Relaxed surfaces of Al3BS6 (P63)

Miller indices refer to the conventional cell with roughly a = 9.3 Å, c = 6.0 Å. A slab's termination, or an adsorbate's site, needn't be the most stable one. Unless it was free, the lattice is the bulk crystal's, which may come from another functional.

A (0001) slab (24 Al, 8 B and 48 S atoms), relaxed in r2SCAN with the first 20 atoms held:
80
Lattice="9.3725 0 0 0 16.2336 0 0 0 26.0288" pbc="T T F"
S 2.04 0.718 13.014
S 7.731 1.407 13.014
S 4.288 5.991 13.014
S 6.726 8.835 13.014
S 3.045 9.524 13.014
S 8.975 14.108 13.014
S 1.229 4.084 13.057
S 7.609 5.01 13.057
B 0 5.411 13.126
S 0.534 7.139 13.057
S 5.915 12.201 13.057
S 2.923 13.127 13.057
B 4.686 13.528 13.126
S 5.221 15.256 13.057
Al 0.394 2.156 13.738
Al 6.356 6.697 13.738
Al 2.622 7.38 13.738
Al 5.08 10.273 13.738
Al 1.67 14.814 13.738
Al 7.308 15.497 13.738
S 1.233 0.459 6.688
S 6.399 5.142 6.784
S 5.158 11.591 6.874
S 2.09 12.776 6.915
S 0.109 3.947 7.046
B 8.177 5.17 7.078
S 2.415 9.08 7.132
B 3.878 12.814 7.122
S 6.904 1.206 7.176
S 8.686 6.998 7.302
S 4.336 14.679 7.45
Al 9.043 1.761 7.595
Al 6.303 7.271 7.599
Al 4.611 9.461 7.62
Al 2.029 14.906 7.645
Al 1.066 7.976 8.429
Al 5.822 16.08 8.461
S 4.099 1.031 9.783
S 8.759 9.17 9.815
S 0.315 2.035 9.927
S 3.404 4.042 9.885
S 4.996 10.118 9.944
S 8.103 12.183 9.883
B 4.681 2.782 10.012
S 6.253 6.665 9.972
B 9.362 10.905 10.038
S 1.617 14.757 9.986
S 6.404 3.167 10.232
S 2.389 7.336 10.238
S 1.725 11.247 10.215
S 7.15 15.491 10.237
Al 1.958 0.651 10.645
Al 7.686 1.411 10.741
Al 4.204 5.962 10.674
Al 6.619 8.75 10.697
Al 2.985 9.478 10.733
Al 8.922 14.081 10.678
S 0.34 2.129 16.02
S 6.363 6.747 16.031
S 2.679 7.308 16.044
S 5.051 10.403 15.993
S 1.712 14.74 16.005
S 7.25 15.36 16.007
S 3.587 3.882 16.677
Al 4.382 5.95 16.911
Al 6.445 8.862 16.936
Al 3.235 9.322 16.934
Al 1.692 0.578 17.011
Al 7.914 1.058 17.009
Al 9.074 14.357 17.002
B 4.643 2.475 17.156
S 8.642 9.151 17.213
S 6.456 2.721 17.334
B 0.004 10.824 17.279
S 1.821 11.023 17.264
S 8.3 12.295 17.414
S 3.873 0.849 17.461
S 9.353 16.157 18.491
S 4.784 8.666 18.618
S 4.495 6.648 19.044

A (10-10) slab (12 Al, 4 B and 24 S atoms), relaxed in r2SCAN:
40
Lattice="6.0544 0 0 0 9.3725 0 0 0 28.7174" pbc="T T F"
S 2.45 4.971 7.197
S 5.323 2.892 7.531
S 5.266 8.382 7.502
S 2.125 1.043 7.902
Al 3.243 3.055 8.073
Al 3.28 8.54 8.257
Al 5.909 0.951 8.389
B 2.363 5.506 8.888
S 2.148 7.17 9.534
S 2.328 4.028 10.072
S 5.381 1.309 10.573
S 5.293 7.612 11.396
B 5.421 9.369 11.809
Al 3.086 4.367 12.18
S 5.365 4.34 12.273
S 2.311 6.337 12.992
Al 0.008 6.394 13.058
S 5.412 0.503 13.545
S 2.333 2.645 13.485
Al 0.021 2.599 13.577
Al 3.048 6.774 15.141
S 5.36 6.728 15.233
S 2.385 8.869 15.172
Al 3.036 2.978 15.659
S 5.338 3.035 15.725
S 2.337 5.033 16.445
Al 0.059 5.005 16.537
B 2.394 0.004 16.909
S 2.265 1.76 17.321
S 2.354 8.063 18.144
S 5.356 5.344 18.645
S 5.175 2.202 19.184
B 5.391 3.867 19.829
Al 2.882 8.421 20.328
Al 0.253 0.833 20.461
Al 0.216 6.317 20.644
S 5.152 8.329 20.816
S 2.239 0.99 21.215
S 2.296 6.48 21.187
S 5.477 4.402 21.52

A (10-12) slab (24 Al, 8 B and 48 S atoms), relaxed in r2SCAN with the first 30 atoms held:
80
Lattice="9.3725 0 0 0 17.3259 0 0 0 25.1345" pbc="T T F"
S 7.609 7.63 10.54
B 0 8.03 10.465
Al 6.356 9.448 10.588
Al 8.978 0.095 10.846
S 1.229 6.762 10.864
S 8.143 15.377 10.882
S 1.764 14.509 11.205
B 0 14.158 11.41
S 5.084 13.575 11.508
S 7.731 4.239 11.759
S 8.838 12.515 11.949
S 2.04 3.593 12
Al 0.394 5.193 12.175
Al 3.016 13.166 12.432
S 2.647 10.911 12.502
S 5.221 2.019 12.633
S 6.328 10.265 12.743
Al 6.751 12.526 12.671
S 8.975 0.929 12.994
Al 7.308 2.483 13.186
B 4.686 0.425 13.301
S 2.923 0.025 13.377
Al 1.67 1.843 13.424
S 3.457 7.772 13.718
Al 4.292 9.816 13.682
S 5.915 16.483 13.7
S 6.45 6.904 14.042
B 4.686 6.552 14.246
S 0.398 5.97 14.345
S 3.045 13.96 14.595
S 5.41 8.499 6.694
S 8.785 16.446 6.905
S 5.021 0 7.058
S 2.719 15.114 7.371
B 4.421 15.715 7.555
S 3.207 5.639 8.018
Al 1.247 16.604 8.035
Al 4.992 6.889 8.132
S 5.785 14.588 8.101
Al 6.973 16.903 8.072
Al 4.863 9.961 8.208
S 6.151 4.842 8.423
B 4.352 4.338 8.528
S 0.269 3.741 8.554
S 3.299 11.587 8.669
S 3.937 2.691 9.036
S 6.668 11.118 9.043
Al 5.133 12.804 9.401
Al 7.762 3.447 9.618
S 0.544 9.592 9.679
S 7.226 1.126 9.757
Al 1.842 2.841 9.815
S 1.627 0.451 9.902
S 4.326 8.535 10.024
Al 2.562 10.108 10.371
S 4.17 4.91 14.737
S 6.653 13.393 14.823
Al 4.921 15.15 15.159
S 7.453 3.203 15.347
Al 7.695 5.545 15.361
S 1.748 2.702 15.498
Al 2.107 4.964 15.583
S 0.518 11.813 15.663
S 4.25 10.611 15.798
Al 6.285 11.521 15.949
Al 2.641 12.289 16.166
S 9.319 17.075 16.157
Al 9.154 1.96 16.415
B 9.341 10.362 16.598
S 7.552 10.06 16.9
S 4.561 16.205 17.028
S 1.159 9.16 17.227
S 7.726 6.333 17.412
Al 0.387 7.073 17.357
S 2.066 5.738 17.628
B 0.442 0.066 17.887
Al 2.858 15.145 17.89
S 3.214 12.981 18.147
S 0.061 1.707 18.587
S 1.198 16.082 18.949

A (0001) slab (48 Al, 16 B and 96 S atoms), relaxed in r2SCAN with the first 40 atoms held:
160
Lattice="18.745 0 0 -9.3725 16.2336 0 0 0 26.0288" pbc="T T F"
S 2.04 0.718 13.014
S 11.412 0.718 13.014
S 7.731 1.407 13.014
S 17.103 1.407 13.014
S 4.288 5.991 13.014
S 13.661 5.991 13.014
S -2.647 8.835 13.014
S 6.726 8.835 13.014
S 3.045 9.524 13.014
S 12.417 9.524 13.014
S -0.398 14.108 13.014
S 8.975 14.108 13.014
S 1.229 4.084 13.057
S 10.602 4.084 13.057
S -1.764 5.01 13.057
S 7.609 5.01 13.057
B 0 5.411 13.126
B 9.372 5.411 13.126
S 0.534 7.139 13.057
S 9.907 7.139 13.057
S -3.457 12.201 13.057
S 5.915 12.201 13.057
S -6.45 13.127 13.057
S 2.923 13.127 13.057
B -4.686 13.528 13.126
B 4.686 13.528 13.126
S -4.152 15.256 13.057
S 5.221 15.256 13.057
Al 0.394 2.156 13.738
Al 9.767 2.156 13.738
Al -3.016 6.697 13.738
Al 6.356 6.697 13.738
Al 2.622 7.38 13.738
Al 11.994 7.38 13.738
Al -4.292 10.273 13.738
Al 5.08 10.273 13.738
Al -7.702 14.814 13.738
Al 1.67 14.814 13.738
Al -2.064 15.497 13.738
Al 7.308 15.497 13.738
S 1.202 4.172 5.614
S -6.36 13.106 5.614
S 5.158 15.189 5.614
S 2.104 0.762 5.93
S 17.033 1.441 5.93
S 8.981 14.031 5.93
Al 0.397 2.259 6.284
Al -7.614 14.76 6.284
Al 7.218 15.448 6.284
S -1.714 4.863 6.434
S 6.018 12.318 6.434
S -4.305 15.286 6.434
S 10.663 0.353 6.699
B 0.066 5.136 6.693
S 4.347 6.823 6.699
S 13.108 9.058 6.699
B -4.957 13.608 6.693
B 4.891 13.723 6.693
S 10.407 3.915 6.944
S 7.56 5.263 6.944
S 10.151 7.055 6.944
B 9.372 5.411 7.038
S 7.248 1.814 7.316
S 13.55 5.37 7.316
S 7.319 9.049 7.316
Al 9.455 2.019 7.6
Al 6.393 7.036 7.6
Al 12.269 7.179 7.6
S 0.618 6.338 7.89
S -4.193 12.529 7.89
S 3.574 13.6 7.89
Al 6.216 0.071 8.04
Al 15.575 5.348 8.04
Al 6.326 10.815 8.04
Al 2.829 6.284 8.104
Al -5.345 10.641 8.104
Al 2.516 15.542 8.104
Al 2.1 0.767 8.217
Al 17.03 1.435 8.217
Al 8.987 14.031 8.217
S 0.394 2.212 8.66
S -7.654 14.786 8.66
S 7.26 15.469 8.66
S 4.151 1.238 9.096
S 15.597 2.976 9.096
S 8.369 12.02 9.096
S 13.241 0.791 9.67
B 13.901 2.532 9.659
B 4.615 2.929 9.659
S 3.437 4.371 9.67
B 9.602 10.772 9.659
S 11.439 11.072 9.67
S 9.646 2.205 10.007
S 6.459 6.778 10.007
S 12.013 7.251 10.007
S -0.506 9.077 9.953
B 0 10.822 10.044
S 1.764 11.257 9.953
S -1.259 12.133 9.953
S -2.963 6.46 10.068
S 2.761 7.487 10.128
S -4.269 10.099 10.128
S 5.26 10.438 10.068
S 1.508 14.881 10.128
S -2.297 15.57 10.068
S 6.157 3.214 10.475
S 12.883 3.725 10.475
S 9.077 9.294 10.475
Al -2.571 8.706 10.648
Al 3.119 9.655 10.648
Al -0.548 14.107 10.648
Al 7.616 1.477 10.675
Al 13.658 5.857 10.675
Al 6.843 8.899 10.675
Al 11.21 0.779 10.754
Al 4.442 6.136 10.754
Al 12.465 9.319 10.754
Al 2.19 0.823 15.473
Al 16.937 1.485 15.473
Al 8.99 13.925 15.473
S 0.368 2.138 15.993
S 9.728 2.246 16.003
S 6.453 6.686 16.003
S -2.96 6.751 16.023
S 2.577 7.282 16.007
S 11.936 7.302 16.003
S 5.006 10.295 16.023
S -4.355 10.361 16.007
S -7.705 14.846 15.993
S 1.778 14.825 16.007
S -2.047 15.421 16.023
S 7.337 15.483 15.993
S 4.189 1.079 16.403
S 15.716 3.088 16.403
S 8.213 12.066 16.403
Al 11.102 0.702 16.942
B 4.833 2.709 16.934
B 13.982 2.831 16.934
Al 4.43 6.268 16.942
Al 12.586 9.264 16.942
B 9.302 10.693 16.934
Al 7.971 1.14 16.997
S 13.3 1.135 17.022
S 3.705 4.148 17.022
Al 13.772 6.333 16.997
Al -3.002 8.834 17.022
Al 6.375 8.761 16.997
Al 3.223 9.217 17.022
S 11.112 10.95 17.022
Al -0.221 14.417 17.022
S -0.821 9.182 17.44
B 0 10.822 17.413
S 1.831 10.932 17.44
S -1.01 12.354 17.44
S 6.56 2.811 17.515
S 13.031 4.276 17.515
S 8.527 9.147 17.515
S 9.437 0.027 18.473
S 4.677 8.048 18.473
S 14.003 8.159 18.473
